Relaxed structures from a DFT study of Si on Hf's site next to Zr on Hf's site in HfO2 (P21/c)

They can include metastable forms, forms that only their symmetry keeps from distorting, and reference structures, such as a clean host or a free molecule. Many lattices were held, and may come from another functional. Learned potentials proposed many of the starting structures, and made any amorphous part.

A supercell with the defect (30 Hf, 64 O, 1 Si and 1 Zr atoms), relaxed in r2SCAN:
96
Lattice="1.7293 0 -10.4475 9.3624 0 5.2101 -5.1136 -10.3633 0.0068" pbc="T T T"
O 2.147 -0.784 -9.965
O -1.369 -8.845 -9.711
Zr 0.459 -2.289 -9.251
Si -1.946 -10.217 -8.975
O -0.801 -6.099 -8.647
O 1.013 -9.04 -7.965
O 1.054 -3.912 -7.937
O 1.533 -6.531 -7.75
O 1.413 -1.439 -7.564
O -1.871 -9.635 -7.358
O 3.393 -4.264 -7.051
Hf -0.04 -5.421 -6.756
Hf 5.085 -5.383 -6.748
Hf 5.119 -0.238 -6.738
Hf 2.184 -7.966 -6.314
Hf 2.164 -2.831 -6.27
Hf 7.385 -2.788 -6.281
O -1.215 -6.975 -6.097
O 3.831 -6.806 -6.027
O 3.894 -1.686 -6.025
O 5.573 -8.851 -5.545
O 0.591 -9.12 -5.37
O 5.778 -3.883 -5.357
O 0.61 -3.949 -5.32
O 1.063 -6.453 -5.118
O 6.235 -6.388 -5.14
O 6.242 -1.246 -5.12
O 1.092 -1.279 -5.013
O -2.132 -8.769 -4.579
O 2.891 -8.619 -4.428
O 2.951 -3.479 -4.399
O 8.092 -3.428 -4.398
Hf -0.498 -7.582 -4.18
Hf 4.669 -7.582 -4.148
Hf -0.479 -2.355 -4.084
Hf 4.663 -2.374 -4.142
Hf -3.349 -10.153 -3.7
Hf 1.743 -10.124 -3.695
Hf 1.749 -4.987 -3.707
Hf 6.878 -4.949 -3.725
O -1.66 -6.102 -3.4
O 3.469 -6.055 -3.413
O 3.47 -0.9 -3.401
O 8.549 -0.85 -3.403
O 0.16 -9.017 -2.75
O 5.107 -8.938 -2.659
O 0.2 -3.856 -2.717
O 5.313 -3.846 -2.74
O 0.669 -6.509 -2.497
O 5.823 -6.492 -2.54
O 5.786 -1.336 -2.507
O 0.657 -1.317 -2.363
O -2.581 -9.442 -1.859
O 2.435 -9.512 -1.783
O 2.519 -4.31 -1.812
O 7.623 -4.318 -1.812
Hf 4.248 -5.42 -1.561
Hf -0.881 -5.398 -1.509
Hf 4.226 -0.21 -1.543
Hf 9.337 -0.189 -1.533
Hf 6.385 -8.047 -1.199
Hf 1.317 -7.983 -1.1
Hf 1.396 -2.837 -1.101
Hf 6.467 -2.799 -1.097
O -2.098 -6.9 -0.764
O 3.034 -6.89 -0.814
O 3.079 -1.719 -0.804
O 8.147 -1.712 -0.774
O -0.251 -9.098 -0.12
O 4.866 -9.113 -0.104
O -0.186 -3.855 -0.105
O 4.879 -3.937 -0.125
O 5.378 -6.462 0.064
O 0.214 -6.417 0.12
O 5.384 -1.257 0.114
O 2.053 -8.617 0.81
O 7.179 -3.469 0.812
O 2.099 -3.43 0.813
Hf -1.328 -7.56 1.079
Hf 3.788 -7.545 1.058
Hf 3.866 -2.426 1.066
Hf 0.895 -10.133 1.518
Hf 6.011 -4.984 1.509
Hf 0.901 -4.944 1.531
O 2.714 -0.851 1.744
O 2.621 -6.033 1.797
O 7.728 -0.842 1.833
O 4.459 -9.027 2.443
O 4.483 -3.849 2.496
O 4.92 -6.512 2.69
O 4.934 -1.337 2.748
O 1.598 -9.483 3.406
O 6.785 -4.298 3.412
Hf 8.479 -0.102 3.734
Hf 5.529 -7.986 4.086
O 7.43 -1.677 4.477

A supercell with the defect (30 Hf, 64 O, 1 Si and 1 Zr atoms), relaxed in HSE06:
96
Lattice="1.7293 0 -10.4475 9.3624 0 5.2101 -5.1136 -10.3633 0.0068" pbc="T T T"
O 2.14 -0.781 -9.941
O -1.36 -8.858 -9.725
Zr 0.454 -2.288 -9.247
Si -1.94 -10.219 -8.976
O 4.438 -0.863 -8.692
O -0.808 -6.11 -8.635
O 1.02 -9.043 -7.975
O 1.065 -3.915 -7.949
O 1.521 -6.532 -7.744
O 1.386 -1.452 -7.55
O -1.868 -9.63 -7.369
O 3.402 -4.25 -7.068
Hf -0.044 -5.422 -6.759
Hf 5.079 -5.385 -6.748
Hf 5.116 -0.24 -6.738
Hf 2.187 -7.965 -6.314
Hf 2.168 -2.834 -6.271
Hf 7.39 -2.788 -6.279
O -1.227 -6.96 -6.083
O 3.82 -6.792 -6.011
O 3.887 -1.675 -6.012
O 5.578 -8.845 -5.554
O 0.599 -9.118 -5.38
O 5.792 -3.881 -5.366
O 0.625 -3.952 -5.33
O 1.051 -6.457 -5.111
O 6.222 -6.387 -5.134
O 6.23 -1.246 -5.113
O 1.082 -1.281 -5
O -2.127 -8.78 -4.594
O 2.9 -8.636 -4.446
O 2.963 -3.496 -4.418
O 8.105 -3.44 -4.414
Hf -0.506 -7.583 -4.183
Hf 4.666 -7.585 -4.15
Hf -0.485 -2.353 -4.083
Hf 4.658 -2.374 -4.143
Hf -3.345 -10.151 -3.703
Hf 1.746 -10.124 -3.696
Hf 1.754 -4.989 -3.71
Hf 6.883 -4.948 -3.727
O -1.669 -6.115 -3.384
O 3.459 -6.073 -3.396
O 3.461 -0.913 -3.388
O 8.536 -0.866 -3.385
O 0.167 -9.019 -2.761
O 5.324 -3.848 -2.75
O 5.108 -8.933 -2.656
O 0.213 -3.859 -2.726
O 0.659 -6.506 -2.489
O 5.815 -6.488 -2.535
O 5.774 -1.334 -2.5
O 0.645 -1.317 -2.351
O -2.574 -9.43 -1.876
O 2.439 -9.496 -1.8
O 2.532 -4.296 -1.834
O 7.636 -4.3 -1.83
Hf 4.244 -5.421 -1.564
Hf -0.886 -5.398 -1.51
Hf 4.22 -0.21 -1.545
Hf 9.329 -0.187 -1.534
Hf 6.382 -8.047 -1.2
Hf 1.32 -7.983 -1.102
Hf 1.405 -2.842 -1.108
Hf 6.473 -2.799 -1.097
O -2.106 -6.889 -0.751
O 3.024 -6.874 -0.797
O 3.071 -1.708 -0.792
O 8.134 -1.693 -0.752
O -0.241 -9.094 -0.129
O 4.874 -9.112 -0.109
O 4.892 -3.933 -0.134
O -0.174 -3.846 -0.112
O 5.365 -6.462 0.07
O 0.201 -6.412 0.126
O 5.374 -1.258 0.121
O 2.062 -8.632 0.792
O 2.115 -3.451 0.79
O 7.191 -3.485 0.793
Hf -1.33 -7.557 1.078
Hf 3.782 -7.544 1.058
Hf 3.864 -2.427 1.062
Hf 0.897 -10.132 1.517
Hf 6.015 -4.983 1.509
Hf 0.907 -4.941 1.529
O 2.609 -6.051 1.815
O 7.715 -0.857 1.853
O 4.468 -9.029 2.437
O 4.494 -3.853 2.485
O 4.91 -6.511 2.696
O 4.925 -1.337 2.757
O 1.605 -9.465 3.388
O 6.796 -4.281 3.395
Hf 8.471 -0.099 3.731
Hf 5.531 -7.986 4.084
O 7.422 -1.657 4.5

A supercell with the defect (30 Hf, 64 O, 1 Si and 1 Zr atoms), relaxed in PBEsol:
96
Lattice="1.7293 0 -10.4475 9.3624 0 5.2101 -5.1136 -10.3633 0.0068" pbc="T T T"
O 2.126 -0.796 -9.988
O -1.379 -8.84 -9.702
Zr 0.465 -2.285 -9.259
Si -1.982 -10.215 -8.957
O 4.424 -0.858 -8.693
O -0.802 -6.095 -8.644
O 1.015 -9.039 -7.96
O 1.054 -3.901 -7.935
O 1.531 -6.531 -7.75
O 1.439 -1.427 -7.584
O -1.857 -9.627 -7.329
O 3.393 -4.267 -7.051
Hf -0.037 -5.423 -6.754
Hf 5.088 -5.389 -6.747
Hf 5.123 -0.241 -6.736
Hf 2.183 -7.971 -6.312
Hf 2.166 -2.833 -6.275
Hf 7.382 -2.793 -6.282
O -1.215 -6.969 -6.09
O 3.832 -6.809 -6.026
O 3.898 -1.691 -6.023
O 5.571 -8.854 -5.547
O 0.594 -9.12 -5.362
O 5.779 -3.885 -5.354
O 0.613 -3.947 -5.318
O 1.066 -6.45 -5.118
O 6.235 -6.388 -5.14
O 6.245 -1.245 -5.12
O 1.094 -1.272 -5.027
O -2.133 -8.756 -4.568
O 2.897 -8.619 -4.426
O 2.952 -3.475 -4.4
O 8.097 -3.427 -4.399
Hf -0.492 -7.574 -4.173
Hf 4.676 -7.577 -4.147
Hf 4.666 -2.368 -4.141
Hf -0.474 -2.349 -4.086
Hf -3.349 -10.146 -3.702
Hf 1.745 -10.12 -3.694
Hf 1.749 -4.98 -3.708
Hf 6.879 -4.941 -3.725
O -1.661 -6.098 -3.396
O 3.469 -6.054 -3.412
O 3.471 -0.895 -3.402
O 8.553 -0.855 -3.403
O 0.165 -9.017 -2.743
O 5.139 -8.954 -2.674
O 0.2 -3.856 -2.714
O 5.314 -3.844 -2.737
O 0.668 -6.511 -2.498
O 5.821 -6.494 -2.539
O 5.788 -1.335 -2.508
O 0.659 -1.32 -2.377
O -2.582 -9.448 -1.855
O 2.449 -9.508 -1.788
O 2.521 -4.309 -1.814
O 7.625 -4.318 -1.812
Hf 4.25 -5.422 -1.559
Hf -0.881 -5.405 -1.507
Hf 4.227 -0.215 -1.54
Hf 9.348 -0.196 -1.536
Hf 6.387 -8.044 -1.193
Hf 1.316 -7.989 -1.099
Hf 1.391 -2.841 -1.102
Hf 6.465 -2.802 -1.096
O -2.1 -6.904 -0.762
O 3.032 -6.889 -0.813
O 3.073 -1.719 -0.802
O 8.15 -1.712 -0.776
O -0.251 -9.099 -0.115
O 4.869 -9.109 -0.109
O -0.189 -3.859 -0.102
O 4.879 -3.935 -0.122
O 5.377 -6.457 0.064
O 0.213 -6.419 0.121
O 5.381 -1.255 0.112
O 2.056 -8.617 0.809
O 7.182 -3.465 0.811
O 2.099 -3.434 0.81
Hf -1.331 -7.559 1.083
Hf 3.791 -7.538 1.058
Hf 3.862 -2.418 1.067
Hf 0.893 -10.128 1.518
Hf 6.008 -4.976 1.51
Hf 0.897 -4.941 1.53
O 2.618 -6.033 1.798
O 7.727 -0.841 1.832
O 4.46 -9.026 2.441
O 4.483 -3.846 2.5
O 4.919 -6.512 2.689
O 4.929 -1.337 2.742
O 1.6 -9.486 3.407
O 6.784 -4.301 3.412
Hf 8.483 -0.11 3.733
Hf 5.526 -7.993 4.086
O 7.427 -1.683 4.473

A supercell with the defect (30 Hf, 64 O, 1 Si and 1 Zr atoms), relaxed in RPBE:
96
Lattice="1.7293 0 -10.4475 9.3624 0 5.2101 -5.1136 -10.3633 0.0068" pbc="T T T"
O -1.409 -8.826 -9.667
Zr 0.471 -2.291 -9.263
Si -2 -10.221 -8.946
O -0.786 -6.073 -8.668
O 1.003 -9.034 -7.949
O 1.036 -3.892 -7.924
O 1.546 -6.53 -7.754
O 1.485 -1.409 -7.613
O -1.864 -9.648 -7.308
O 3.374 -4.292 -7.019
Hf -0.035 -5.417 -6.749
Hf 5.093 -5.382 -6.748
Hf 5.122 -0.237 -6.737
Hf 2.182 -7.968 -6.309
Hf 2.165 -2.823 -6.276
Hf 7.383 -2.787 -6.279
O -1.188 -7.001 -6.121
O 3.85 -6.833 -6.057
O 3.915 -1.712 -6.046
O 5.561 -8.867 -5.532
O 0.581 -9.125 -5.35
O 0.596 -3.945 -5.307
O 5.766 -3.887 -5.345
O 1.081 -6.443 -5.12
O 6.25 -6.389 -5.144
O 6.263 -1.244 -5.125
O 1.111 -1.268 -5.044
O -2.145 -8.735 -4.544
O 2.875 -8.585 -4.391
O 2.931 -3.445 -4.37
O 8.082 -3.402 -4.366
Hf -0.486 -7.577 -4.17
Hf 4.676 -7.579 -4.146
Hf -0.469 -2.355 -4.09
Hf 4.668 -2.372 -4.141
Hf -3.351 -10.15 -3.699
Hf 1.746 -10.125 -3.69
Hf 1.747 -4.978 -3.699
Hf 6.877 -4.944 -3.721
O -1.642 -6.074 -3.423
O 3.489 -6.02 -3.44
O 3.491 -0.869 -3.427
O 8.58 -0.828 -3.438
O 0.155 -9.014 -2.731
O 5.152 -8.969 -2.691
O 0.181 -3.849 -2.701
O 5.3 -3.841 -2.727
O 0.683 -6.514 -2.5
O 5.831 -6.5 -2.544
O 5.805 -1.337 -2.513
O 0.678 -1.317 -2.39
O -2.595 -9.467 -1.829
O 2.439 -9.537 -1.754
O 7.599 -4.352 -1.775
O 2.494 -4.331 -1.772
Hf 4.25 -5.414 -1.556
Hf -0.88 -5.402 -1.503
Hf 4.23 -0.212 -1.538
Hf 9.36 -0.194 -1.546
Hf 6.396 -8.042 -1.196
Hf 1.317 -7.987 -1.094
Hf 1.379 -2.825 -1.087
Hf 6.464 -2.797 -1.093
O -2.085 -6.928 -0.782
O 3.054 -6.918 -0.843
O 3.093 -1.745 -0.828
O 8.179 -1.745 -0.815
O -0.264 -9.104 -0.105
O 4.858 -9.109 -0.11
O -0.208 -3.866 -0.09
O 4.863 -3.939 -0.112
O 5.398 -6.455 0.059
O 0.227 -6.421 0.118
O 5.395 -1.253 0.107
O 0.419 -0.808 0.429
O 2.037 -8.586 0.845
O 2.067 -3.393 0.85
O 7.162 -3.435 0.845
Hf -1.336 -7.567 1.085
Hf 3.795 -7.541 1.057
Hf 3.858 -2.42 1.072
Hf 0.894 -10.134 1.523
Hf 6.007 -4.981 1.512
Hf 0.894 -4.946 1.535
O 2.701 -0.837 1.733
O 2.644 -5.997 1.763
O 7.749 -0.814 1.8
O 4.447 -9.025 2.447
O 4.468 -3.842 2.511
O 4.934 -6.517 2.685
O 4.943 -1.339 2.734
O 1.576 -9.524 3.447
O 6.762 -4.332 3.445
Hf 8.486 -0.112 3.734
Hf 5.523 -7.994 4.095
O 7.452 -1.719 4.442
